Relaxed structures from a DFT study of these cases:
- MoOCl4 adsorbed on a full inhibitor layer of butanal (bound by butanal → C4H7O* + ½ H2; 5.6 per nm²) on bare TiN(100)
- the reaction [C4H7O]* + MoOCl4 → Cl* + [C4H7O]MoOCl3* at a full inhibitor layer of butanal (bound by butanal → C4H7O* + ½ H2; 5.6 per nm²) on bare TiN(100)
- MoOCl4 adsorbed on a full inhibitor layer of butanal (bound by butanal → C4H7O* + ½ H2; 5.6 per nm²), less one molecule per cell, on bare TiN(100)
- the reaction MoOCl4 → MoOCl3* + Cl* at a full inhibitor layer of butanal (bound by butanal → C4H7O* + ½ H2; 5.6 per nm²), less one molecule per cell, on bare TiN(100)

They can include metastable forms and reference structures, such as a clean host or a free molecule. Learned potentials proposed many of the starting structures, and made any amorphous part.

A slab (C40Cl4H70MoN80O11Ti80, net moment 2 μB), relaxed in r2SCAN+rVV10 with the first 80 atoms held:
286
Lattice="13.3585 0 0 0 13.3585 0 0 0 30" pbc="T T F"
N 0 0 6
N 6.679 0 6
Ti 4.676 0.668 6
Ti 11.355 0.668 6
N 2.672 1.336 6
N 9.351 1.336 6
Ti 0.668 2.004 6
Ti 7.347 2.004 6
N 5.343 2.672 6
N 12.023 2.672 6
Ti 3.34 3.34 6
Ti 10.019 3.34 6
N 1.336 4.008 6
N 8.015 4.008 6
Ti 6.011 4.676 6
Ti 12.691 4.676 6
N 4.008 5.343 6
N 10.687 5.343 6
Ti 2.004 6.011 6
Ti 8.683 6.011 6
N 0 6.679 6
N 6.679 6.679 6
Ti 4.676 7.347 6
Ti 11.355 7.347 6
N 2.672 8.015 6
N 9.351 8.015 6
Ti 0.668 8.683 6
Ti 7.347 8.683 6
N 5.343 9.351 6
N 12.023 9.351 6
Ti 3.34 10.019 6
Ti 10.019 10.019 6
N 1.336 10.687 6
N 8.015 10.687 6
Ti 6.011 11.355 6
Ti 12.691 11.355 6
N 4.008 12.023 6
N 10.687 12.023 6
Ti 2.004 12.691 6
Ti 8.683 12.691 6
Ti 0 0 8.112
Ti 6.679 0 8.112
N 4.676 0.668 8.112
N 11.355 0.668 8.112
Ti 2.672 1.336 8.112
Ti 9.351 1.336 8.112
N 0.668 2.004 8.112
N 7.347 2.004 8.112
Ti 5.343 2.672 8.112
Ti 12.023 2.672 8.112
N 3.34 3.34 8.112
N 10.019 3.34 8.112
Ti 1.336 4.008 8.112
Ti 8.015 4.008 8.112
N 6.011 4.676 8.112
N 12.691 4.676 8.112
Ti 4.008 5.343 8.112
Ti 10.687 5.343 8.112
N 2.004 6.011 8.112
N 8.683 6.011 8.112
Ti 0 6.679 8.112
Ti 6.679 6.679 8.112
N 4.676 7.347 8.112
N 11.355 7.347 8.112
Ti 2.672 8.015 8.112
Ti 9.351 8.015 8.112
N 0.668 8.683 8.112
N 7.347 8.683 8.112
Ti 5.343 9.351 8.112
Ti 12.023 9.351 8.112
N 3.34 10.019 8.112
N 10.019 10.019 8.112
Ti 1.336 10.687 8.112
Ti 8.015 10.687 8.112
N 6.011 11.355 8.112
N 12.691 11.355 8.112
Ti 4.008 12.023 8.112
Ti 10.687 12.023 8.112
N 2.004 12.691 8.112
N 8.683 12.691 8.112
Ti 4.669 0.659 10.221
Ti 11.37 0.658 10.215
N 2.674 1.336 10.221
N 9.356 1.331 10.233
Ti 0.667 1.979 10.202
Ti 7.355 2.026 10.205
N 5.338 2.669 10.241
N 12.023 2.68 10.227
Ti 3.334 3.361 10.201
Ti 10.002 3.361 10.207
Ti 6.022 4.663 10.223
Ti 12.695 4.718 10.215
Ti 2.005 6.027 10.22
Ti 8.723 6.026 10.227
Ti 4.646 7.38 10.227
Ti 0.673 8.644 10.241
Ti 7.351 8.717 10.243
Ti 3.364 9.997 10.243
Ti 10.016 9.985 10.235
Ti 5.992 11.317 10.225
Ti 12.687 11.352 10.225
N 10.684 12.01 10.237
Ti 2 12.684 10.217
Ti 8.678 12.668 10.216
N 0.001 13.347 10.247
N 6.676 13.354 10.234
N 1.329 4.009 10.25
N 8.018 4.021 10.263
N 4.012 5.354 10.252
N 10.694 5.353 10.266
N -0.001 6.682 10.277
N 6.683 6.689 10.262
Ti 11.355 7.357 10.25
N 2.669 8.014 10.273
N 9.349 8.016 10.281
N 5.346 9.346 10.281
N 12.029 9.349 10.277
N 1.342 10.668 10.25
N 8.015 10.689 10.274
N 4.006 12.016 10.268
Ti 6.666 0.016 12.203
Ti 2.666 1.335 12.203
N 0.656 1.976 12.25
Ti 12.031 2.653 12.194
N 10.052 3.33 12.241
Ti 6.677 6.678 12.231
Ti 1.338 10.688 12.22
Ti 10.697 12.044 12.22
N 4.677 0.691 12.313
N 11.356 0.674 12.336
Ti 9.348 1.323 12.286
N 7.325 1.984 12.272
Ti 5.333 2.698 12.308
N 3.335 3.326 12.251
N 6.046 4.69 12.3
N 12.687 4.658 12.287
N 2.009 5.98 12.284
N 8.672 6.009 12.327
N 4.691 7.343 12.314
N 11.355 7.356 12.302
N 0.689 8.687 12.323
N 7.333 8.688 12.327
N 3.316 10.005 12.339
N 10.025 10.045 12.308
N 6.004 11.379 12.313
N 12.703 11.372 12.309
N 1.99 12.688 12.296
N 8.686 12.713 12.298
Ti 1.34 3.991 12.4
Ti 8.026 3.992 12.425
Ti 4.001 5.327 12.354
Ti 4.003 12.047 12.523
Ti 10.7 5.334 12.553
Ti 0 6.67 12.576
Ti 9.35 8.033 12.61
Ti 5.32 9.364 12.634
Ti 12.032 9.355 12.562
Ti 8.017 10.718 12.551
Ti 0.003 13.356 12.567
Ti 2.687 7.932 12.668
O 8.29 3.55 14.297
O 4.125 5.112 14.341
O 3.865 12.311 14.333
O 0.038 0.139 14.41
O 10.634 5.264 14.376
O 0.015 6.708 14.367
O 9.356 8.113 14.395
O 5.188 9.478 14.442
O 12.058 9.536 14.369
O 7.975 10.937 14.377
O 2.825 7.488 14.47
H 8.034 0.854 14.617
C 9.018 1.294 14.72
C 9.174 2.65 14.659
Cl 1.357 3.67 14.651
C 5.056 4.205 14.697
H 2.47 0.411 14.788
H 6.77 2.014 14.865
H 3.843 2.5 14.908
C 4.853 2.895 14.93
H 10.154 3.05 14.94
H 6.045 4.62 14.868
H 11.017 0.549 15.026
H 12.605 1.946 14.998
H 2.743 10.031 15.058
H 6.334 11.954 15.083
C 3.333 13.207 15.168
C 13.156 1.066 15.343
H 9.739 12.755 15.332
C 10.02 0.446 15.446
H 8.946 5.839 15.383
C 11.665 10.25 15.428
H 10.602 10.502 15.433
C 7.323 11.569 15.358
C 9.933 5.4 15.504
C 5.965 2.119 15.579
C 0.032 6.974 15.672
C 9.33 8.258 15.729
C 4.707 9.77 15.662
H 5.612 1.113 15.801
H 7.337 8.758 15.756
Mo 3.462 6.505 15.945
H 13.291 8.03 15.913
C 3.423 10.065 15.904
H 0.208 4.992 16.247
Cl 5.732 6.778 16.166
H 10.284 8.061 16.213
C 3.79 0.037 16.41
C 8.208 8.581 16.376
H 5.459 9.758 16.447
H 0.171 10.328 16.362
C 12.481 10.606 16.426
C 0.193 1.004 16.617
H 7.097 3.687 16.573
C 0.119 6.009 16.605
C 7.807 11.689 16.601
C 10.378 5.005 16.702
H 4.598 12.747 16.732
C 6.536 2.787 16.832
H 11.362 4.551 16.756
H 8.775 11.241 16.806
H 0.77 0.14 16.936
C 10.033 0.842 16.919
H 2.505 1.648 16.875
H 10.423 1.856 17.027
H 2.288 11.416 17.039
Cl 3.127 4.527 17.13
H 12.598 2.817 17.17
C 2.808 10.462 17.2
H 9.019 0.838 17.319
C 3.338 1.112 17.329
H 7.221 2.113 17.349
H 4.137 1.854 17.421
H 2.015 9.739 17.419
H 12.359 12.453 17.436
H 6.848 0.023 17.514
H 10.645 0.176 17.519
H 5.749 3.08 17.529
C 13.324 2.115 17.593
H 10.943 11.448 17.615
C 12.037 11.419 17.594
H 0.892 2.694 17.708
C 7.085 12.337 17.747
H 8.641 5.631 17.757
C 8.031 8.683 17.854
H 6.119 11.843 17.885
C 9.632 5.219 17.975
Cl 3.062 7.514 17.977
H 12.08 7.935 18.046
C 0.004 6.192 18.077
H 7.343 9.512 18.058
H 7.493 7.792 18.205
H 8.927 3.195 18.334
H 0.426 8.303 18.283
H 12.61 5.477 18.437
H 9.845 9.762 18.353
C 3.719 10.58 18.412
H 4.315 11.489 18.375
H 0.943 5.875 18.546
C 12.996 7.591 18.531
H 9.982 8.02 18.531
H 4.39 9.727 18.501
H 10.159 5.979 18.567
C 2.993 0.641 18.741
C 9.306 8.864 18.66
H 2.217 13.231 18.74
C 9.511 3.964 18.838
H 0.306 10.893 18.931
C 12.574 10.963 18.948
H 11.871 1.217 18.952
C 12.868 1.657 18.978
H 8.828 12.735 18.99
H 10.498 3.545 19.054
C 7.845 12.268 19.067
H 3.87 0.218 19.236
H 12.184 9.986 19.23
H 2.644 1.48 19.345
H 3.125 10.624 19.327
H 0.193 0.91 19.386
H 7.996 11.234 19.379
H 12.848 7.627 19.612
H 12.847 2.499 19.673
H 9.087 8.947 19.726
H 12.297 11.678 19.725
H 9.028 4.19 19.79
H 7.293 12.778 19.859

A slab (C36Cl4H63MoN80O10Ti80), relaxed in r2SCAN+rVV10 with the first 80 atoms held:
274
Lattice="13.3585 0 0 0 13.3585 0 0 0 27.5" pbc="T T F"
N 0 0 6
N 6.679 0 6
Ti 4.676 0.668 6
Ti 11.355 0.668 6
N 2.672 1.336 6
N 9.351 1.336 6
Ti 0.668 2.004 6
Ti 7.347 2.004 6
N 5.343 2.672 6
N 12.023 2.672 6
Ti 3.34 3.34 6
Ti 10.019 3.34 6
N 1.336 4.008 6
N 8.015 4.008 6
Ti 6.011 4.676 6
Ti 12.691 4.676 6
N 4.008 5.343 6
N 10.687 5.343 6
Ti 2.004 6.011 6
Ti 8.683 6.011 6
N 0 6.679 6
N 6.679 6.679 6
Ti 4.676 7.347 6
Ti 11.355 7.347 6
N 2.672 8.015 6
N 9.351 8.015 6
Ti 0.668 8.683 6
Ti 7.347 8.683 6
N 5.343 9.351 6
N 12.023 9.351 6
Ti 3.34 10.019 6
Ti 10.019 10.019 6
N 1.336 10.687 6
N 8.015 10.687 6
Ti 6.011 11.355 6
Ti 12.691 11.355 6
N 4.008 12.023 6
N 10.687 12.023 6
Ti 2.004 12.691 6
Ti 8.683 12.691 6
Ti 0 0 8.112
Ti 6.679 0 8.112
N 4.676 0.668 8.112
N 11.355 0.668 8.112
Ti 2.672 1.336 8.112
Ti 9.351 1.336 8.112
N 0.668 2.004 8.112
N 7.347 2.004 8.112
Ti 5.343 2.672 8.112
Ti 12.023 2.672 8.112
N 3.34 3.34 8.112
N 10.019 3.34 8.112
Ti 1.336 4.008 8.112
Ti 8.015 4.008 8.112
N 6.011 4.676 8.112
N 12.691 4.676 8.112
Ti 4.008 5.343 8.112
Ti 10.687 5.343 8.112
N 2.004 6.011 8.112
N 8.683 6.011 8.112
Ti 0 6.679 8.112
Ti 6.679 6.679 8.112
N 4.676 7.347 8.112
N 11.355 7.347 8.112
Ti 2.672 8.015 8.112
Ti 9.351 8.015 8.112
N 0.668 8.683 8.112
N 7.347 8.683 8.112
Ti 5.343 9.351 8.112
Ti 12.023 9.351 8.112
N 3.34 10.019 8.112
N 10.019 10.019 8.112
Ti 1.336 10.687 8.112
Ti 8.015 10.687 8.112
N 6.011 11.355 8.112
N 12.691 11.355 8.112
Ti 4.008 12.023 8.112
Ti 10.687 12.023 8.112
N 2.004 12.691 8.112
N 8.683 12.691 8.112
Ti 4.674 0.647 10.217
Ti 11.361 0.676 10.225
N 2.674 1.336 10.222
Ti 0.657 1.97 10.206
Ti 7.353 2.026 10.216
N 5.344 2.665 10.243
N 12.021 2.677 10.232
Ti 3.361 3.356 10.195
Ti 10.012 3.353 10.225
N 1.33 4.007 10.235
Ti 6.014 4.673 10.237
Ti 12.66 4.694 10.22
Ti 2.032 6.028 10.229
Ti 8.71 6.004 10.234
N 0.002 6.68 10.243
Ti 4.67 7.344 10.23
Ti 11.342 7.357 10.238
Ti 0.652 8.68 10.231
Ti 7.353 8.708 10.236
Ti 3.367 10.017 10.232
Ti 10.025 9.997 10.227
N 1.338 10.679 10.237
Ti 6.003 11.333 10.22
Ti 12.683 11.36 10.227
N 10.682 12.02 10.24
Ti 2.004 12.68 10.215
Ti 8.677 12.671 10.222
N 6.681 13.356 10.237
N 9.352 1.335 10.254
N 8.013 4.012 10.268
N 4.015 5.345 10.262
N 10.69 5.349 10.268
N 6.689 6.683 10.272
N 2.67 8.023 10.255
N 9.345 8.013 10.275
N 5.348 9.342 10.275
N 12.024 9.352 10.269
N 8.017 10.688 10.269
N 4.009 12.021 10.257
N 13.357 13.351 10.263
Ti 6.673 0.006 12.211
Ti 2.667 1.327 12.199
Ti 12.057 2.669 12.237
N 3.31 3.315 12.249
Ti 1.347 4.007 12.211
Ti 0.022 6.673 12.25
Ti 1.324 10.694 12.216
Ti 10.692 12.039 12.224
N 4.676 0.675 12.319
N 11.343 0.673 12.33
Ti 9.341 1.337 12.319
N 0.682 2.008 12.298
N 7.323 1.98 12.29
Ti 5.324 2.672 12.303
N 10.047 3.34 12.288
N 6.035 4.672 12.332
N 12.717 4.667 12.333
N 8.677 5.991 12.29
Ti 6.674 6.665 12.304
N 4.68 7.313 12.297
N 11.365 7.349 12.324
Ti 2.684 8 12.349
N 0.68 8.687 12.339
N 7.325 8.696 12.293
N 3.323 10.041 12.279
N 10.028 10.038 12.31
N 6.002 11.367 12.322
N 12.695 11.37 12.334
N 2.001 12.691 12.299
N 8.686 12.71 12.32
Ti 8.009 3.992 12.449
N 2.005 6 12.357
Ti 13.348 0.012 12.521
Ti 3.989 5.328 12.451
Ti 9.36 8.028 12.488
Ti 5.356 9.349 12.476
Ti 10.695 5.335 12.567
Ti 12.033 9.346 12.577
Ti 8.014 10.708 12.565
Ti 4.008 12.045 12.551
O 8.168 3.614 14.347
O 4.062 4.914 14.324
O 9.07 8.03 14.31
O 5.007 9.177 14.347
O 0.037 0.234 14.371
O 10.686 5.402 14.381
O 12.006 9.419 14.396
O 7.923 10.843 14.376
O 3.845 12.137 14.385
H 0.081 6.931 14.48
H 11.961 2.402 14.598
H 7.906 0.976 14.735
C 3.759 9.061 14.745
H 3.464 2.352 14.781
C 9.06 2.74 14.763
C 4.849 3.944 14.766
H 7.728 5.79 14.78
H 3.478 6.958 14.779
C 2.996 7.93 14.817
H 1.865 12.465 14.843
C 8.904 1.387 14.86
C 4.507 2.639 14.929
H 10.02 3.182 15.049
H 5.863 4.242 15.035
H 3.29 9.998 15.042
H 10.902 0.59 15.113
C 7.987 7.857 15.055
C 0.229 1.245 15.217
C 12.851 2.365 15.241
H 1.339 5.895 15.235
C 7.298 6.703 15.188
H 10.69 10.773 15.203
H 6.213 11.6 15.232
H 5.367 0.707 15.31
C 0.762 6.815 15.345
H 1.139 8.937 15.253
C 2.836 12.22 15.276
H 11.243 7.114 15.362
C 11.529 10.112 15.44
C 7.233 11.27 15.444
C 10.8 6.13 15.503
C 1.668 8.019 15.529
H 9.596 12.843 15.491
C 9.916 0.526 15.58
H 12.992 4.44 15.591
H 7.672 8.744 15.605
C 5.368 1.717 15.739
H 6.395 2.089 15.724
H 5.288 6.234 15.812
H 1.055 1.1 15.915
C 13.033 3.514 16.173
C 6.234 6.574 16.237
H 0.09 6.697 16.196
H 1.84 3.449 16.386
H 1.865 8.097 16.6
C 2.956 11.968 16.584
C 10.391 5.716 16.705
H 6.025 7.559 16.667
C 12.01 10.012 16.684
C 7.736 11.246 16.684
H 12.16 3.585 16.834
H 9.91 4.745 16.802
H 8.739 10.847 16.824
H 6.977 4.641 16.914
H 12.822 9.317 16.884
C 0.942 3.475 17.01
H 3.929 11.704 16.99
H 0.877 12.204 16.955
C 10.036 0.905 17.058
H 3.839 1.297 17.223
C 4.868 1.657 17.185
H 10.321 1.954 17.161
C 6.673 5.604 17.337
H 10.754 11.536 17.449
C 1.788 11.952 17.511
H 10.794 0.305 17.563
H 9.083 0.766 17.573
H 4.899 2.65 17.638
H 1.012 4.362 17.639
H 5.988 12.023 17.599
H 0.963 2.603 17.667
H 11.049 7.485 17.66
H 5.48 0.982 17.785
O 3.875 9.146 17.792
C 11.493 10.822 17.824
H 7.53 6.005 17.882
C 10.599 6.527 17.937
H 1.648 10.926 17.876
C 6.972 11.649 17.898
H 5.865 5.433 18.049
Cl 3.119 6.115 18.2
H 12.316 11.415 18.24
H 2.002 0.561 18.424
H 9.632 6.761 18.399
H 6.349 9.633 18.39
H 7.481 12.479 18.404
H 12.484 5.65 18.571
H 10.018 9.423 18.592
C 1.957 12.869 18.722
C 10.882 9.986 18.949
C 6.819 10.486 18.88
C 11.48 5.817 18.967
Cl 1.028 8.324 19.131
Mo 3.376 8.266 19.11
H 11.057 4.848 19.243
H 11.609 9.274 19.344
H 7.791 10.163 19.256
H 2.876 12.632 19.261
H 1.128 12.748 19.421
H 6.201 10.764 19.734
H 10.559 10.626 19.772
H 11.577 6.413 19.875
Cl 5.272 7.456 20.142
Cl 3.265 9.866 20.782

A slab (C36Cl4H63MoN80O10Ti80), relaxed in r2SCAN+rVV10 with the first 80 atoms held:
274
Lattice="13.3585 0 0 0 13.3585 0 0 0 27.5" pbc="T T F"
N 0 0 6
N 6.679 0 6
Ti 4.676 0.668 6
Ti 11.355 0.668 6
N 2.672 1.336 6
N 9.351 1.336 6
Ti 0.668 2.004 6
Ti 7.347 2.004 6
N 5.343 2.672 6
N 12.023 2.672 6
Ti 3.34 3.34 6
Ti 10.019 3.34 6
N 1.336 4.008 6
N 8.015 4.008 6
Ti 6.011 4.676 6
Ti 12.691 4.676 6
N 4.008 5.343 6
N 10.687 5.343 6
Ti 2.004 6.011 6
Ti 8.683 6.011 6
N 0 6.679 6
N 6.679 6.679 6
Ti 4.676 7.347 6
Ti 11.355 7.347 6
N 2.672 8.015 6
N 9.351 8.015 6
Ti 0.668 8.683 6
Ti 7.347 8.683 6
N 5.343 9.351 6
N 12.023 9.351 6
Ti 3.34 10.019 6
Ti 10.019 10.019 6
N 1.336 10.687 6
N 8.015 10.687 6
Ti 6.011 11.355 6
Ti 12.691 11.355 6
N 4.008 12.023 6
N 10.687 12.023 6
Ti 2.004 12.691 6
Ti 8.683 12.691 6
Ti 0 0 8.112
Ti 6.679 0 8.112
N 4.676 0.668 8.112
N 11.355 0.668 8.112
Ti 2.672 1.336 8.112
Ti 9.351 1.336 8.112
N 0.668 2.004 8.112
N 7.347 2.004 8.112
Ti 5.343 2.672 8.112
Ti 12.023 2.672 8.112
N 3.34 3.34 8.112
N 10.019 3.34 8.112
Ti 1.336 4.008 8.112
Ti 8.015 4.008 8.112
N 6.011 4.676 8.112
N 12.691 4.676 8.112
Ti 4.008 5.343 8.112
Ti 10.687 5.343 8.112
N 2.004 6.011 8.112
N 8.683 6.011 8.112
Ti 0 6.679 8.112
Ti 6.679 6.679 8.112
N 4.676 7.347 8.112
N 11.355 7.347 8.112
Ti 2.672 8.015 8.112
Ti 9.351 8.015 8.112
N 0.668 8.683 8.112
N 7.347 8.683 8.112
Ti 5.343 9.351 8.112
Ti 12.023 9.351 8.112
N 3.34 10.019 8.112
N 10.019 10.019 8.112
Ti 1.336 10.687 8.112
Ti 8.015 10.687 8.112
N 6.011 11.355 8.112
N 12.691 11.355 8.112
Ti 4.008 12.023 8.112
Ti 10.687 12.023 8.112
N 2.004 12.691 8.112
N 8.683 12.691 8.112
Ti 4.669 0.645 10.22
Ti 11.367 0.668 10.225
N 2.674 1.337 10.227
Ti 0.66 1.965 10.213
Ti 7.351 2.025 10.216
N 5.344 2.666 10.244
N 12.023 2.676 10.232
Ti 3.362 3.356 10.197
Ti 10.007 3.354 10.218
N 1.329 4.005 10.235
Ti 6.016 4.676 10.24
Ti 12.662 4.701 10.214
Ti 2.03 6.027 10.231
Ti 8.71 6.003 10.236
N 0.004 6.681 10.242
Ti 4.674 7.34 10.231
Ti 11.346 7.357 10.237
N 2.671 8.023 10.249
Ti 0.649 8.679 10.23
Ti 7.349 8.706 10.242
Ti 3.37 10.022 10.228
Ti 10.026 10 10.227
N 1.339 10.68 10.235
Ti 6.003 11.332 10.222
Ti 12.686 11.366 10.225
N 10.682 12.02 10.238
Ti 1.999 12.686 10.222
Ti 8.676 12.672 10.22
N 6.679 13.356 10.236
N 9.353 1.334 10.251
N 8.013 4.012 10.269
N 4.016 5.344 10.265
N 10.69 5.35 10.266
N 6.691 6.683 10.275
N 9.345 8.014 10.274
N 5.347 9.341 10.278
N 12.023 9.354 10.266
N 8.016 10.688 10.269
N 4.007 12.023 10.258
N 0 13.353 10.264
Ti 6.672 0.006 12.21
Ti 2.665 1.328 12.207
Ti 12.04 2.665 12.214
Ti 1.347 4.015 12.206
Ti 1.328 10.695 12.212
Ti 10.692 12.043 12.221
N 4.673 0.674 12.322
N 11.351 0.677 12.343
Ti 9.339 1.334 12.315
N 0.675 2.014 12.337
N 7.324 1.98 12.292
Ti 5.328 2.674 12.303
N 3.31 3.315 12.253
N 10.05 3.336 12.271
N 6.038 4.672 12.334
N 12.715 4.664 12.325
N 8.687 5.987 12.293
Ti 0.017 6.68 12.261
Ti 6.676 6.665 12.317
N 4.679 7.309 12.3
N 11.364 7.355 12.315
Ti 2.676 7.987 12.328
N 0.68 8.695 12.333
N 7.321 8.701 12.295
N 3.324 10.046 12.259
N 10.026 10.04 12.308
N 6 11.364 12.319
N 12.695 11.37 12.311
N 2.001 12.693 12.317
N 8.686 12.71 12.317
Ti 8.02 3.991 12.449
N 2.006 5.997 12.356
Ti 3.992 5.326 12.464
Ti 9.377 8.025 12.469
Ti 5.339 9.351 12.486
Ti -0.001 0.003 12.603
Ti 10.706 5.337 12.582
Ti 12.032 9.36 12.576
Ti 8.008 10.71 12.563
Ti 4.007 12.047 12.577
O 8.219 3.602 14.348
O 4.068 4.889 14.335
O 9.083 7.982 14.304
O 4.899 9.148 14.338
O 13.352 0.033 14.413
O 10.757 5.336 14.379
H 13.214 7.18 14.373
O 11.982 9.432 14.385
O 7.915 10.839 14.375
O 3.917 12.094 14.4
H 7.941 0.942 14.734
C 9.108 2.711 14.728
C 3.624 9.003 14.664
C 8.94 1.358 14.821
H 3.538 2.297 14.844
C 4.881 3.931 14.756
H 3.087 9.939 14.806
C 4.576 2.62 14.938
H 7.788 5.715 14.889
H 1.035 5.904 14.916
H 3.428 6.897 14.884
C 7.934 7.818 14.946
C 2.916 7.853 14.852
H 10.09 3.12 14.986
H 5.902 4.245 14.986
H 5.579 0.735 15.142
H 9.926 12.843 15.126
C 7.296 6.645 15.164
C 0.551 6.849 15.167
H 10.973 0.894 15.259
H 7.505 8.735 15.35
H 1.117 8.927 15.315
H 10.565 10.596 15.304
H 6.328 11.752 15.316
H 0.815 2.309 15.445
H 2.356 12.945 15.438
C 9.978 0.515 15.503
C 1.561 7.943 15.506
C 11.424 9.946 15.489
C 7.269 11.221 15.485
C 3.173 12.227 15.515
C 5.546 1.716 15.637
H 6.538 2.164 15.555
C 13.308 0.417 15.692
C 10.657 5.637 15.68
H 5.293 6.143 15.823
H 10.125 6.563 15.885
H 13.241 6.655 16.007
C 0.381 1.6 16.15
C 6.21 6.595 16.2
H 11.717 3.974 16.383
H 12.888 13.024 16.363
H 5.941 7.615 16.488
H 1.733 7.905 16.586
H 4.208 10.806 16.647
C 3.372 11.503 16.624
C 11.175 4.88 16.653
C 11.849 9.673 16.727
C 7.715 10.918 16.709
H 8.631 10.336 16.78
H 12.674 8.979 16.862
C 9.792 0.515 17.02
C 5.209 1.515 17.114
H 6.983 4.795 17.149
H 4.252 1.01 17.232
H 8.805 0.137 17.29
H 9.887 1.531 17.408
O 1.831 5.228 17.411
C 6.697 5.815 17.424
H 10.541 13.248 17.511
H 5.975 0.903 17.599
C 0.369 1.968 17.597
H 5.155 2.475 17.633
H 2.42 2.678 17.65
H 13.282 2.96 17.729
H 10.51 11.021 17.682
H 1.686 12.28 17.659
C 2.473 11.535 17.813
H 6.143 11.879 17.777
H 7.579 6.294 17.859
H 1.97 10.561 17.892
C 11.207 10.223 17.955
C 7.01 11.243 17.98
H 13.095 1.263 18.148
C 11.049 5.219 18.098
H 9.7 8.671 18.149
H 5.827 9.427 18.143
H 2.224 0.995 18.15
C 1.775 1.988 18.196
H 5.92 5.759 18.186
H 10.472 6.143 18.202
H 12.041 5.427 18.517
Cl 3.667 7.615 18.541
H 9.395 3.884 18.554
H 11.972 10.678 18.595
H 7.678 11.821 18.633
C 6.574 9.976 18.719
C 10.476 9.144 18.759
H 10.994 3.183 18.851
C 10.403 4.1 18.914
Mo 2.109 5.905 18.902
H 7.421 9.308 18.882
Cl 0.542 7.652 19.048
H 11.169 8.365 19.08
C 3.216 11.79 19.123
H 3.745 12.746 19.104
H 1.752 2.313 19.236
H 3.946 11 19.304
H 10.005 9.567 19.648
H 6.143 10.213 19.693
Cl 3.862 4.668 19.779
H 10.341 4.378 19.967
H 2.524 11.801 19.966
Cl 0.717 4.767 20.368
